Relaxed structures: Fd-3m Si(100) on Fd-3m ZnFe2O4(100)

5 cells of Si(100) on 2 of ZnFe2O4(100), with [031] along [010]; the film is strained by −1.6% and −2.5% in the plane and +1.8% along its normal. The learned potential PET-MAD placed the film on the substrate, for up to three pairs of terminations. DFT then relaxed up to 6 Å on each side of the interface, with the rest of the substrate held and the rest of the film rigid, and the same atoms of each slab alone.

The interface (44 Fe, 10 H, 88 O, 85 Si and 22 Zn atoms), relaxed in r2SCAN+rVV10:
249
Lattice="-5.8967 5.9469 0 -5.9976 -5.9469 0 0 0 61.44" pbc="T T F"
O -9.061 0.413 6.794
O -3.114 0.413 6.794
O -5.954 -3.592 7.175
O -5.903 2.355 7.175
Fe -10.454 1.313 7.263
Fe -4.507 1.313 7.263
Zn -7.975 0.043 8.258
Zn -2.028 0.043 8.258
Fe -6.033 -2.968 8.973
Fe -5.982 2.979 8.973
O -4.527 -1.727 9.102
O -4.476 4.22 9.102
O -4.442 -4.375 9.192
O -7.55 -1.627 9.166
O -4.391 1.571 9.192
O -7.5 4.32 9.166
O -7.598 -4.274 9.292
O -7.547 1.673 9.292
Fe -3.132 -2.946 9.391
Fe -3.081 3.001 9.391
Zn -10.421 -0.126 10.228
Zn -4.474 -0.126 10.228
O -6.153 -2.968 11.085
O -6.102 2.979 11.085
Fe -7.463 -4.442 11.243
Fe -7.423 -1.488 11.239
Fe -7.412 1.505 11.243
Fe -7.373 4.459 11.239
O -8.805 -2.935 11.262
O -8.765 -0.012 11.321
O -6.105 -0.008 11.316
O -2.817 -0.012 11.321
O -0.158 -0.008 11.316
O -8.754 3.012 11.262
Zn -4.566 -2.973 12.257
Zn -4.515 2.974 12.257
O -7.442 -1.364 13.207
O -1.495 -1.364 13.207
O -7.426 1.364 13.207
O -1.479 1.364 13.207
Fe -8.921 0 13.29
Fe -5.947 0 13.29
Fe -2.974 0 13.29
Fe 0 0 13.29
O -10.415 -1.364 13.374
O -4.468 -1.364 13.374
O -10.4 1.364 13.374
O -4.452 1.364 13.374
Zn -7.459 -2.974 14.337
Zn -7.409 2.973 14.337
O -11.772 0.004 15.3
O -9.043 -0.004 15.3
O -5.824 0.004 15.3
O -3.096 -0.004 15.3
Fe -4.498 -4.46 15.384
Fe -4.473 -1.487 15.384
Fe -4.448 1.487 15.384
Fe -4.422 4.46 15.384
O -5.85 -2.97 15.468
O -3.122 -2.977 15.468
O -5.799 2.977 15.468
O -3.071 2.97 15.468
Zn -7.434 0 16.431
Zn -1.487 0 16.431
O -4.494 -4.338 17.394
O -4.478 -1.61 17.394
O -4.443 1.609 17.394
O -4.427 4.337 17.394
Fe -5.972 -2.974 17.478
Fe -2.999 -2.974 17.478
Fe -5.922 2.973 17.478
Fe -2.948 2.973 17.478
O -7.467 -4.338 17.561
O -7.451 -1.61 17.561
O -7.417 1.609 17.561
O -7.401 4.337 17.561
Zn -10.408 0 18.524
Zn -4.46 0 18.524
O -8.823 -2.97 19.488
O -6.095 -2.977 19.488
O -8.773 2.977 19.488
O -6.045 2.97 19.488
Fe -7.447 -1.487 19.571
Fe -1.499 -1.487 19.571
Fe -7.421 1.487 19.571
Fe -1.474 1.487 19.571
O -8.798 0.004 19.655
O -6.07 -0.004 19.655
O -2.851 0.004 19.655
O -0.123 -0.004 19.655
Zn -4.486 -2.974 20.618
Zn -4.435 2.973 20.618
O -7.442 -1.364 21.581
O -1.495 -1.364 21.581
O -7.426 1.364 21.581
O -1.479 1.364 21.581
O -10.415 -1.364 21.749
O -4.468 -1.364 21.749
Fe -8.921 0 21.665
Fe -5.947 0 21.665
Fe -2.974 0 21.665
Fe 0 0 21.665
O -10.4 1.364 21.749
O -4.452 1.364 21.749
Zn -7.459 -2.974 22.712
Zn -7.409 2.973 22.712
O -11.772 0.004 23.675
O -9.043 -0.004 23.675
O -5.824 0.004 23.675
O -3.096 -0.004 23.675
Fe -4.498 -4.46 23.759
O -5.85 -2.97 23.843
O -3.122 -2.977 23.843
Fe -4.473 -1.487 23.759
Fe -4.448 1.487 23.759
O -5.799 2.977 23.843
O -3.071 2.97 23.843
Fe -4.422 4.46 23.759
Zn -1.481 0.004 24.825
Zn -7.432 0.055 24.781
O -4.467 -4.333 25.782
O -7.435 -1.598 25.834
O -4.46 -1.637 25.77
O -4.431 1.6 25.758
Fe -2.94 2.945 25.831
Fe -8.873 2.987 25.844
O -4.44 4.335 25.76
O -7.459 -4.308 25.925
Fe -5.96 -3.025 25.879
Fe -5.9 2.963 25.906
O -7.43 1.625 25.969
O -7.389 4.335 25.979
Zn -4.362 -0.019 26.845
Zn -10.388 -0.012 26.895
Fe -7.506 -1.402 27.734
O -8.858 -2.854 27.811
O -6.14 -2.894 27.912
O -6.031 -0.05 27.907
O -2.763 0.014 27.945
O -6.02 2.903 27.888
O -6.065 -5.829 28.033
Fe -1.53 -1.415 27.977
O -8.75 -0.01 27.956
Fe -7.551 1.461 27.993
Fe -1.591 1.514 28.028
O -8.772 2.989 27.994
Zn -4.475 2.94 29.035
Zn -4.556 -2.985 29.051
Fe -5.615 0.066 29.714
Fe -6.244 -5.51 29.915
O -6.767 4.473 29.906
O -7.228 1.001 30.021
O -7.681 -4.127 30.099
O -4.27 -1.172 30.054
Si -2.938 2.58 30.894
Si -4.513 -4.417 31.224
Si -8.144 0.741 31.389
Si -7.16 4.286 31.494
Si -3.571 -1.059 31.565
Si -8.293 -1.452 32.334
Si -11.78 -0.047 32.581
Si -3.501 1.045 32.586
Si -4.639 -2.668 32.799
Si -7.099 2.296 32.766
Si -6.556 -1.944 33.893
Si -10.002 -0.839 33.891
Si -1.679 0.542 33.991
Si -5.255 1.613 33.996
Si -8.804 2.806 34.233
Si -5.884 -0.191 35.338
Si -7.085 -3.667 35.389
Si -2.274 -1.265 35.408
Si -9.435 0.925 35.394
Si -4.642 3.398 35.365
Si -5.304 -4.323 36.762
Si -4.085 -0.755 36.762
Si -7.643 0.435 36.762
Si -2.865 2.813 36.762
Si -6.423 4.003 36.762
Si -4.695 -2.539 38.142
Si -8.253 -1.349 38.142
Si -3.475 1.03 38.142
Si -7.033 2.219 38.142
Si -5.813 5.787 38.142
Si -6.473 -1.944 39.528
Si -10.032 -0.755 39.528
Si -1.696 0.435 39.528
Si -5.254 1.624 39.528
Si -8.812 2.813 39.528
Si -7.084 -3.728 40.907
Si -2.306 -1.349 40.907
Si -5.864 -0.16 40.907
Si -9.422 1.03 40.907
Si -4.644 3.408 40.907
Si -5.304 -4.323 42.294
Si -4.085 -0.755 42.294
Si -7.643 0.435 42.294
Si -2.865 2.813 42.294
Si -6.423 4.003 42.294
Si -4.695 -2.539 43.673
Si -8.253 -1.349 43.673
Si -3.475 1.03 43.673
Si -7.033 2.219 43.673
Si -5.813 5.787 43.673
Si -6.473 -1.944 45.059
Si -10.032 -0.755 45.059
Si -1.696 0.435 45.059
Si -5.254 1.624 45.059
Si -8.812 2.813 45.059
Si -7.084 -3.728 46.438
Si -2.306 -1.349 46.438
Si -5.864 -0.16 46.438
Si -9.422 1.03 46.438
Si -4.644 3.408 46.438
Si -5.304 -4.323 47.825
Si -4.085 -0.755 47.825
Si -7.643 0.435 47.825
Si -2.865 2.813 47.825
Si -6.423 4.003 47.825
Si -4.684 -2.543 49.197
Si -8.243 -1.354 49.197
Si -3.465 1.025 49.197
Si -7.023 2.214 49.197
Si -5.803 5.782 49.197
Si -6.472 -1.978 50.581
Si -10.03 -0.789 50.581
Si -1.694 0.401 50.581
Si -5.252 1.59 50.581
Si -8.81 2.779 50.581
Si -7.089 -3.762 51.954
Si -2.312 -1.383 51.954
Si -5.87 -0.194 51.954
Si -9.428 0.996 51.954
Si -4.65 3.374 51.954
Si -5.205 -4.043 53.272
Si -8.763 -2.854 53.272
Si -3.985 -0.475 53.272
Si -7.543 0.714 53.272
Si -6.324 4.282 53.272
H -4.746 -2.645 53.473
H -8.304 -1.456 53.473
H -3.526 0.923 53.473
H -7.084 2.112 53.473
H -5.865 5.68 53.473
H -5.36 -4.555 54.656
H -4.141 -0.987 54.656
H -7.699 0.202 54.656
H -2.921 2.581 54.656
H -6.479 3.77 54.656

The strained slab of Fd-3m Si(100) alone (10 H and 85 Si atoms), relaxed in r2SCAN+rVV10:
95
Lattice="-5.8967 5.9469 0 -5.9976 -5.9469 0 0 0 38.4" pbc="T T F"
Si -10.374 1.156 7.504
Si -3.247 2.765 7.492
Si -7.076 -0.002 7.6
Si -4.929 -0.713 8.155
Si -5.342 3.458 8.208
Si -4.702 -2.911 8.919
Si -8.149 -1.634 8.934
Si -11.601 -0.286 8.911
Si -3.432 0.902 8.924
Si -6.866 1.877 8.977
Si -1.603 0.174 10.242
Si -8.695 2.59 10.269
Si -6.442 -2.307 10.379
Si -9.845 -0.943 10.378
Si -5.144 1.351 10.485
Si -2.202 -1.584 11.685
Si -5.797 -0.488 11.747
Si -9.304 0.85 11.737
Si -7.013 -4.067 11.752
Si -4.519 3.199 11.753
Si -5.207 -4.578 13.119
Si -3.987 -1.01 13.119
Si -7.545 0.179 13.119
Si -2.767 2.558 13.119
Si -6.325 3.747 13.119
Si -4.597 -2.794 14.498
Si -8.155 -1.605 14.498
Si -3.377 0.774 14.498
Si -6.935 1.964 14.498
Si -5.716 5.532 14.498
Si -6.376 -2.2 15.884
Si -9.934 -1.01 15.884
Si -1.598 0.179 15.884
Si -5.156 1.369 15.884
Si -8.714 2.558 15.884
Si -6.986 -3.983 17.264
Si -2.208 -1.605 17.264
Si -5.766 -0.415 17.264
Si -9.324 0.774 17.264
Si -4.546 3.153 17.264
Si -5.207 -4.578 18.65
Si -3.987 -1.01 18.65
Si -7.545 0.179 18.65
Si -2.767 2.558 18.65
Si -6.325 3.747 18.65
Si -4.597 -2.794 20.029
Si -8.155 -1.605 20.029
Si -3.377 0.774 20.029
Si -6.935 1.964 20.029
Si -5.716 5.532 20.029
Si -6.376 -2.2 21.416
Si -9.934 -1.01 21.416
Si -1.598 0.179 21.416
Si -5.156 1.369 21.416
Si -8.714 2.558 21.416
Si -6.986 -3.983 22.795
Si -2.208 -1.605 22.795
Si -5.766 -0.415 22.795
Si -9.324 0.774 22.795
Si -4.546 3.153 22.795
Si -5.207 -4.578 24.181
Si -3.987 -1.01 24.181
Si -7.545 0.179 24.181
Si -2.767 2.558 24.181
Si -6.325 3.747 24.181
Si -4.587 -2.799 25.554
Si -8.145 -1.609 25.554
Si -3.367 0.769 25.554
Si -6.925 1.959 25.554
Si -5.705 5.527 25.554
Si -6.374 -2.233 26.938
Si -9.932 -1.044 26.938
Si -1.596 0.145 26.938
Si -5.154 1.335 26.938
Si -8.713 2.524 26.938
Si -6.992 -4.017 28.31
Si -2.214 -1.638 28.31
Si -5.772 -0.449 28.31
Si -9.33 0.74 28.31
Si -4.552 3.119 28.31
Si -5.107 -4.299 29.628
Si -8.665 -3.109 29.628
Si -3.887 -0.731 29.628
Si -7.445 0.459 29.628
Si -6.226 4.027 29.628
H -4.648 -2.901 29.829
H -8.206 -1.711 29.829
H -3.428 0.668 29.829
H -6.987 1.857 29.829
H -5.767 5.425 29.829
H -5.263 -4.811 31.012
H -4.043 -1.243 31.012
H -7.601 -0.053 31.012
H -2.823 2.326 31.012
H -6.381 3.515 31.012

The interface (44 Fe, 10 H, 88 O, 85 Si and 22 Zn atoms), relaxed in r2SCAN+rVV10:
249
Lattice="-5.8967 5.9469 0 -5.9976 -5.9469 0 0 0 61.44" pbc="T T F"
O -6.167 -5.098 6.81
O -8.945 -0.247 6.824
O -2.997 -0.247 6.824
O -6.116 0.848 6.81
Fe -10.439 0.475 7.179
Fe -4.492 0.475 7.179
Zn -7.441 0.048 7.867
Zn -1.494 0.048 7.867
O -4.445 -4.317 8.903
O -4.394 1.63 8.903
O -4.532 -1.729 8.963
O -4.482 4.218 8.963
O -7.509 -4.237 9.136
Fe -5.948 -3.017 9.107
Fe -8.997 -2.917 9.141
Fe -3.05 -2.917 9.141
O -7.441 -1.664 9.07
O -7.458 1.71 9.136
Fe -5.898 2.93 9.107
O -7.39 4.283 9.07
Zn -10.403 -0.069 10.073
Zn -4.456 -0.069 10.073
O -6.124 -2.992 11.049
O -6.074 2.955 11.049
O -8.8 -2.944 11.066
Fe -7.429 -1.482 11.088
Fe -7.438 1.495 11.104
Fe -1.49 1.495 11.104
O -8.75 3.003 11.066
Fe -7.378 4.465 11.088
O -8.772 0.002 11.175
O -6.096 -0.003 11.172
O -2.824 0.002 11.175
O -0.149 -0.003 11.172
Zn -4.494 -2.972 12.148
Zn -4.443 2.974 12.148
O -7.442 -1.364 13.069
O -1.495 -1.364 13.069
O -7.426 1.364 13.069
O -1.479 1.364 13.069
O -10.415 -1.364 13.236
O -4.468 -1.364 13.236
Fe -8.921 0 13.153
Fe -5.947 0 13.153
Fe -2.974 0 13.153
Fe 0 0 13.153
O -10.4 1.364 13.236
O -4.452 1.364 13.236
Zn -7.459 -2.974 14.2
Zn -7.409 2.973 14.2
Fe -4.498 -4.46 15.246
Fe -4.473 -1.487 15.246
O -11.772 0.004 15.162
O -9.043 -0.004 15.162
O -5.824 0.004 15.162
O -3.096 -0.004 15.162
Fe -4.448 1.487 15.246
Fe -4.422 4.46 15.246
O -5.85 -2.97 15.33
O -3.122 -2.977 15.33
O -5.799 2.977 15.33
O -3.071 2.97 15.33
Zn -7.434 0 16.293
Zn -1.487 0 16.293
O -4.494 -4.338 17.256
Fe -5.972 -2.974 17.34
Fe -2.999 -2.974 17.34
O -4.478 -1.61 17.256
O -4.443 1.609 17.256
Fe -5.922 2.973 17.34
Fe -2.948 2.973 17.34
O -4.427 4.337 17.256
O -7.467 -4.338 17.424
O -7.451 -1.61 17.424
O -7.417 1.609 17.424
O -7.401 4.337 17.424
Zn -10.408 0 18.387
Zn -4.46 0 18.387
O -8.823 -2.97 19.35
O -6.095 -2.977 19.35
O -8.773 2.977 19.35
O -6.045 2.97 19.35
Fe -7.447 -1.487 19.434
Fe -1.499 -1.487 19.434
Fe -7.421 1.487 19.434
Fe -1.474 1.487 19.434
O -8.798 0.004 19.518
O -6.07 -0.004 19.518
O -2.851 0.004 19.518
O -0.123 -0.004 19.518
Zn -4.486 -2.974 20.481
Zn -4.435 2.973 20.481
O -7.442 -1.364 21.444
O -1.495 -1.364 21.444
O -7.426 1.364 21.444
O -1.479 1.364 21.444
Fe -8.921 0 21.527
Fe -5.947 0 21.527
Fe -2.974 0 21.527
Fe 0 0 21.527
O -10.415 -1.364 21.611
O -4.468 -1.364 21.611
O -10.4 1.364 21.611
O -4.452 1.364 21.611
Zn -7.459 -2.974 22.574
Zn -7.409 2.973 22.574
O -11.772 0.004 23.537
O -9.043 -0.004 23.537
O -5.824 0.004 23.537
O -3.096 -0.004 23.537
Fe -4.498 -4.46 23.621
Fe -4.473 -1.487 23.621
Fe -4.448 1.487 23.621
Fe -4.422 4.46 23.621
O -5.85 -2.97 23.705
O -3.122 -2.977 23.705
O -5.799 2.977 23.705
O -3.071 2.97 23.705
Zn -1.486 -0.066 24.646
Zn -7.434 0.028 24.622
O -4.513 -1.63 25.636
O -7.488 -4.368 25.727
O -4.505 -4.368 25.68
Fe -5.972 -3.016 25.694
Fe -8.962 -2.944 25.684
O -7.445 -1.594 25.736
O -4.449 1.62 25.654
Fe -8.893 2.941 25.745
Fe -5.952 2.978 25.737
O -4.459 4.344 25.676
O -7.394 1.596 25.774
O -7.421 4.326 25.854
Zn -4.431 -0.021 26.703
Zn -10.42 -0.022 26.858
O -6.231 -3.012 27.692
O -8.763 -2.929 27.71
Fe -7.456 -1.391 27.657
Fe -1.608 1.395 27.652
Fe -7.501 1.444 27.771
O -6.128 2.928 27.798
O -8.828 2.986 27.825
Fe -1.592 -1.456 27.898
O -8.702 -0.007 27.851
O -2.85 -0.028 27.876
O -5.965 -0.06 28.012
O -0.186 -0.013 28.002
Zn -4.605 -3.069 28.671
Zn -4.429 3.017 28.662
Fe -5.203 0.094 29.742
O -10.365 -1.364 29.833
O -3.866 1.539 29.938
Fe -5.84 5.842 29.983
O -5.147 -4.301 30.206
O -5.348 -1.757 30.197
Si -7.536 3.617 31.055
Si -6.864 1.214 31.224
Si -5.376 -3.038 31.258
Si -9.971 -1.514 31.439
Si -3.42 2.109 31.457
Si -7.291 -3.689 32.487
Si -8.398 -0.106 32.477
Si -3.521 -2.535 32.555
Si -6.01 4.515 32.638
Si -5.022 1.087 32.757
Si -7.812 -1.894 33.925
Si -4.267 -0.781 33.936
Si -0.716 0.453 33.892
Si -9.055 1.593 33.963
Si -5.477 2.848 34.169
Si -6.044 -1.361 35.347
Si -2.49 -0.142 35.32
Si -10.849 1.024 35.336
Si -7.302 2.193 35.398
Si -3.594 3.441 35.366
Si -5.494 -3.131 36.738
Si -10.231 -0.752 36.738
Si -6.653 0.437 36.738
Si -3.075 1.626 36.738
Si -7.812 4.005 36.738
Si -7.283 -3.726 38.117
Si -3.705 -2.536 38.117
Si -8.443 -0.157 38.117
Si -4.864 1.032 38.117
Si -6.023 4.6 38.117
Si -7.863 -1.942 39.503
Si -4.284 -0.752 39.503
Si -0.706 0.437 39.503
Si -9.022 1.626 39.503
Si -5.443 2.816 39.503
Si -6.074 -1.347 40.883
Si -2.495 -0.157 40.883
Si -10.811 1.032 40.883
Si -7.233 2.221 40.883
Si -3.654 3.411 40.883
Si -5.494 -3.131 42.269
Si -10.231 -0.752 42.269
Si -6.653 0.437 42.269
Si -3.075 1.626 42.269
Si -7.812 4.005 42.269
Si -7.283 -3.726 43.648
Si -3.705 -2.536 43.648
Si -8.443 -0.157 43.648
Si -4.864 1.032 43.648
Si -6.023 4.6 43.648
Si -7.863 -1.942 45.035
Si -4.284 -0.752 45.035
Si -0.706 0.437 45.035
Si -9.022 1.626 45.035
Si -5.443 2.816 45.035
Si -6.074 -1.347 46.414
Si -2.495 -0.157 46.414
Si -10.811 1.032 46.414
Si -7.233 2.221 46.414
Si -3.654 3.411 46.414
Si -5.494 -3.131 47.8
Si -10.231 -0.752 47.8
Si -6.653 0.437 47.8
Si -3.075 1.626 47.8
Si -7.812 4.005 47.8
Si -7.279 -3.736 49.173
Si -3.7 -2.546 49.173
Si -8.438 -0.168 49.173
Si -4.859 1.022 49.173
Si -6.019 4.59 49.173
Si -7.829 -1.944 50.557
Si -4.25 -0.754 50.557
Si -0.672 0.435 50.557
Si -8.988 1.624 50.557
Si -5.41 2.814 50.557
Si -6.04 -1.341 51.929
Si -2.462 -0.152 51.929
Si -10.777 1.037 51.929
Si -7.199 2.227 51.929
Si -3.621 3.416 51.929
Si -5.774 -3.228 53.247
Si -2.196 -2.039 53.247
Si -10.512 -0.85 53.247
Si -6.934 0.34 53.247
Si -3.355 1.529 53.247
H -7.176 -3.675 53.448
H -3.598 -2.486 53.448
H -8.335 -0.107 53.448
H -4.757 1.082 53.448
H -5.916 4.65 53.448
H -5.261 -3.077 54.631
H -9.999 -0.698 54.631
H -6.42 0.491 54.631
H -2.842 1.68 54.631
H -7.579 4.059 54.631

The slab of Fd-3m ZnFe2O4(100) alone (44 Fe, 88 O and 22 Zn atoms), relaxed in r2SCAN+rVV10:
154
Lattice="-5.8967 5.9469 0 -5.9976 -5.9469 0 0 0 38.4" pbc="T T F"
O -6.167 -5.098 7.56
O -8.945 -0.247 7.574
O -2.997 -0.247 7.574
O -6.116 0.848 7.56
Fe -10.439 0.475 7.929
Fe -4.492 0.475 7.929
Zn -7.441 0.048 8.617
Zn -1.494 0.048 8.617
O -4.445 -4.317 9.654
O -4.532 -1.729 9.713
O -4.394 1.63 9.654
O -4.482 4.218 9.713
O -7.441 -1.664 9.821
O -7.39 4.283 9.821
O -7.509 -4.237 9.886
Fe -5.948 -3.017 9.857
Fe -8.997 -2.917 9.892
Fe -3.05 -2.917 9.892
O -7.458 1.71 9.886
Fe -5.898 2.93 9.857
Zn -10.403 -0.069 10.823
Zn -4.456 -0.069 10.823
O -6.124 -2.992 11.799
O -8.8 -2.944 11.816
Fe -7.429 -1.482 11.838
O -8.75 3.003 11.816
O -6.074 2.955 11.799
Fe -7.378 4.465 11.838
O -8.772 0.002 11.925
O -6.096 -0.003 11.923
O -2.824 0.002 11.925
O -0.149 -0.003 11.923
Fe -7.438 1.495 11.854
Fe -1.49 1.495 11.854
Zn -4.494 -2.972 12.898
Zn -4.443 2.974 12.898
O -7.442 -1.364 13.819
O -1.495 -1.364 13.819
O -7.426 1.364 13.819
O -1.479 1.364 13.819
Fe -8.921 0 13.903
Fe -5.947 0 13.903
Fe -2.974 0 13.903
Fe 0 0 13.903
O -10.415 -1.364 13.987
O -4.468 -1.364 13.987
O -10.4 1.364 13.987
O -4.452 1.364 13.987
Zn -7.459 -2.974 14.95
Zn -7.409 2.973 14.95
O -11.772 0.004 15.913
O -9.043 -0.004 15.913
O -5.824 0.004 15.913
O -3.096 -0.004 15.913
Fe -4.498 -4.46 15.996
Fe -4.473 -1.487 15.996
Fe -4.448 1.487 15.996
Fe -4.422 4.46 15.996
O -5.85 -2.97 16.08
O -3.122 -2.977 16.08
O -5.799 2.977 16.08
O -3.071 2.97 16.08
Zn -7.434 0 17.043
Zn -1.487 0 17.043
O -4.494 -4.338 18.006
O -4.478 -1.61 18.006
O -4.443 1.609 18.006
O -4.427 4.337 18.006
Fe -5.972 -2.974 18.09
Fe -2.999 -2.974 18.09
Fe -5.922 2.973 18.09
Fe -2.948 2.973 18.09
O -7.467 -4.338 18.174
O -7.451 -1.61 18.174
O -7.417 1.609 18.174
O -7.401 4.337 18.174
Zn -10.408 0 19.137
Zn -4.46 0 19.137
O -8.823 -2.97 20.1
O -6.095 -2.977 20.1
O -8.773 2.977 20.1
O -6.045 2.97 20.1
Fe -7.447 -1.487 20.184
Fe -1.499 -1.487 20.184
Fe -7.421 1.487 20.184
Fe -1.474 1.487 20.184
O -8.798 0.004 20.268
O -6.07 -0.004 20.268
O -2.851 0.004 20.268
O -0.123 -0.004 20.268
Zn -4.486 -2.974 21.231
Zn -4.435 2.973 21.231
O -7.442 -1.364 22.194
O -1.495 -1.364 22.194
O -7.426 1.364 22.194
O -1.479 1.364 22.194
Fe -8.921 0 22.278
Fe -5.947 0 22.278
Fe -2.974 0 22.278
Fe 0 0 22.278
O -10.415 -1.364 22.361
O -4.468 -1.364 22.361
O -10.4 1.364 22.361
O -4.452 1.364 22.361
Zn -7.459 -2.974 23.324
Zn -7.409 2.973 23.324
O -11.772 0.004 24.288
O -9.043 -0.004 24.288
O -5.824 0.004 24.288
O -3.096 -0.004 24.288
Fe -4.498 -4.46 24.371
Fe -4.473 -1.487 24.371
Fe -4.448 1.487 24.371
Fe -4.422 4.46 24.371
O -5.85 -2.97 24.455
O -3.122 -2.977 24.455
O -5.799 2.977 24.455
O -3.071 2.97 24.455
Zn -7.432 -0.027 25.425
Zn -1.488 -0.031 25.371
O -4.477 -4.33 26.364
O -4.474 -1.586 26.392
O -4.427 1.616 26.396
O -4.434 4.313 26.397
O -7.491 -4.373 26.477
Fe -8.928 -2.943 26.492
Fe -5.99 -2.917 26.454
Fe -3.024 -2.943 26.504
Fe -5.916 2.916 26.504
O -7.363 4.325 26.531
O -7.469 -1.604 26.603
O -7.452 1.596 26.554
Zn -10.375 0.001 27.408
Zn -4.316 0.017 27.511
O -6.116 -3.14 28.35
Fe -1.458 1.376 28.416
O -8.757 -3.049 28.55
O -6.049 0.092 28.516
Fe -7.561 1.489 28.511
O -6.124 2.942 28.541
O -8.795 3.047 28.542
Fe -7.325 4.511 28.486
O -2.687 -0.038 28.596
O -8.788 -0.046 28.747
Fe -7.477 -1.564 28.772
O -5.879 5.908 28.766
Zn -4.728 -2.887 29.697
Zn -4.445 2.887 29.742
Fe -10.34 0.06 30.118
Fe -5.561 -0.08 30.223
O -6.352 -1.65 30.374
O -4.651 1.252 30.653
O -10.294 -1.538 30.785
O -10.164 1.663 30.801
